Relaxed crystal structures

Ba2CaIrO6 (Fm-3m), relaxed in PBE:
{"group": "Fm-3m", "cell": {"a": 8.428}, "sites": [["Ba", "8c", 0.25, 0.25, 0.25], ["Ca", "4a", 0, 0, 0], ["Ir", "4b", 0.5, 0.5, 0.5], ["O", "24e", 0.2695, 0, 0]]}

Ba2MgWO6 (Fm-3m), relaxed in PBE:
{"group": "Fm-3m", "cell": {"a": 8.175}, "sites": [["Ba", "8c", 0.25, 0.25, 0.25], ["Mg", "4a", 0, 0, 0], ["W", "4b", 0.5, 0.5, 0.5], ["O", "24e", 0.262, 0, 0]]}

Ba2CaWO6 (Fm-3m), relaxed in PBE:
{"group": "Fm-3m", "cell": {"a": 8.467}, "sites": [["Ba", "8c", 0.25, 0.25, 0.25], ["Ca", "4a", 0, 0, 0], ["W", "4b", 0.5, 0.5, 0.5], ["O", "24e", 0.271, 0, 0]]}

Ba2Nb5O9 (P4/mmm), relaxed in PBE:
{"group": "P4/mmm", "cell": {"a": 4.197, "c": 12.32}, "sites": [["Ba", "2h", 0.5, 0.5, 0.1679], ["Nb", "1a", 0, 0, 0], ["Nb", "2g", 0, 0, 0.3366], ["Nb", "2e", 0, 0.5, 0.5], ["O", "2f", 0, 0.5, 0], ["O", "2g", 0, 0, 0.1609], ["O", "4i", 0, 0.5, 0.3278], ["O", "1d", 0.5, 0.5, 0.5]]}

BaVO3 (Pm-3m), relaxed in PBE:
{"group": "Pm-3m", "cell": {"a": 3.949}, "sites": [["Ba", "1a", 0, 0, 0], ["V", "1b", 0.5, 0.5, 0.5], ["O", "3c", 0, 0.5, 0.5]]}

Ba2AlTaO6 (Fm-3m), relaxed in PBE:
{"group": "Fm-3m", "cell": {"a": 8.031}, "sites": [["Ba", "8c", 0.25, 0.25, 0.25], ["Al", "4a", 0, 0, 0], ["Ta", "4b", 0.5, 0.5, 0.5], ["O", "24e", 0.2481, 0, 0]]}

KBaTa2O6 (Fm-3m), relaxed in PBE:
{"group": "Fm-3m", "cell": {"a": 8.144}, "sites": [["K", "4a", 0, 0, 0], ["Ba", "4b", 0.5, 0.5, 0.5], ["Ta", "8c", 0.25, 0.25, 0.25], ["O", "24d", 0, 0.25, 0.25]]}

BaLaTi2O6 (Fm-3m), relaxed in PBE:
{"group": "Fm-3m", "cell": {"a": 7.971}, "sites": [["La", "4a", 0, 0, 0], ["Ba", "4b", 0.5, 0.5, 0.5], ["Ti", "8c", 0.25, 0.25, 0.25], ["O", "24d", 0, 0.25, 0.25]]}

LaTiO3 (Pm-3m), no spin, relaxed in PBE:
{"group": "Pm-3m", "cell": {"a": 3.954}, "sites": [["La", "1a", 0, 0, 0], ["Ti", "1b", 0.5, 0.5, 0.5], ["O", "3c", 0, 0.5, 0.5]]}

Ba2V5O9 (P4/mmm), relaxed in PBE:
{"group": "P4/mmm", "cell": {"a": 3.945, "c": 11.81}, "sites": [["Ba", "2h", 0.5, 0.5, 0.1671], ["V", "1a", 0, 0, 0], ["V", "2g", 0, 0, 0.3373], ["V", "2e", 0, 0.5, 0.5], ["O", "2f", 0, 0.5, 0], ["O", "2g", 0, 0, 0.1644], ["O", "4i", 0, 0.5, 0.3371], ["O", "1d", 0.5, 0.5, 0.5]]}

Ba2Ti3V2O9 (P4/mmm), relaxed in PBE:
{"group": "P4/mmm", "cell": {"a": 3.996, "c": 12.103}, "sites": [["Ba", "2h", 0.5, 0.5, 0.1669], ["Ti", "1a", 0, 0, 0], ["Ti", "2g", 0, 0, 0.3324], ["V", "2e", 0, 0.5, 0.5], ["O", "2f", 0, 0.5, 0], ["O", "2g", 0, 0, 0.1665], ["O", "4i", 0, 0.5, 0.3372], ["O", "1d", 0.5, 0.5, 0.5]]}

Ba2Ti3Mo2O9 (P4/mmm), no spin, relaxed in PBE:
{"group": "P4/mmm", "cell": {"a": 4.063, "c": 12.141}, "sites": [["Ba", "2h", 0.5, 0.5, 0.163], ["Ti", "1a", 0, 0, 0], ["Ti", "2g", 0, 0, 0.3287], ["Mo", "2e", 0, 0.5, 0.5], ["O", "2f", 0, 0.5, 0], ["O", "2g", 0, 0, 0.1647], ["O", "4i", 0, 0.5, 0.3312], ["O", "1d", 0.5, 0.5, 0.5]]}

Ba2Cr2V3O9 (P4/mmm), relaxed in PBE:
{"group": "P4/mmm", "cell": {"a": 3.913, "c": 11.88}, "sites": [["Ba", "2h", 0.5, 0.5, 0.1686], ["V", "1a", 0, 0, 0], ["V", "2g", 0, 0, 0.3352], ["Cr", "2e", 0, 0.5, 0.5], ["O", "2f", 0, 0.5, 0], ["O", "2g", 0, 0, 0.167], ["O", "4i", 0, 0.5, 0.3374], ["O", "1d", 0.5, 0.5, 0.5]]}

Ba2V5O9 (P4/mmm), no spin, relaxed in PBE:
{"group": "P4/mmm", "cell": {"a": 3.945, "c": 11.806}, "sites": [["Ba", "2h", 0.5, 0.5, 0.167], ["V", "1a", 0, 0, 0], ["V", "2g", 0, 0, 0.3374], ["V", "2e", 0, 0.5, 0.5], ["O", "2f", 0, 0.5, 0], ["O", "2g", 0, 0, 0.1642], ["O", "4i", 0, 0.5, 0.337], ["O", "1d", 0.5, 0.5, 0.5]]}
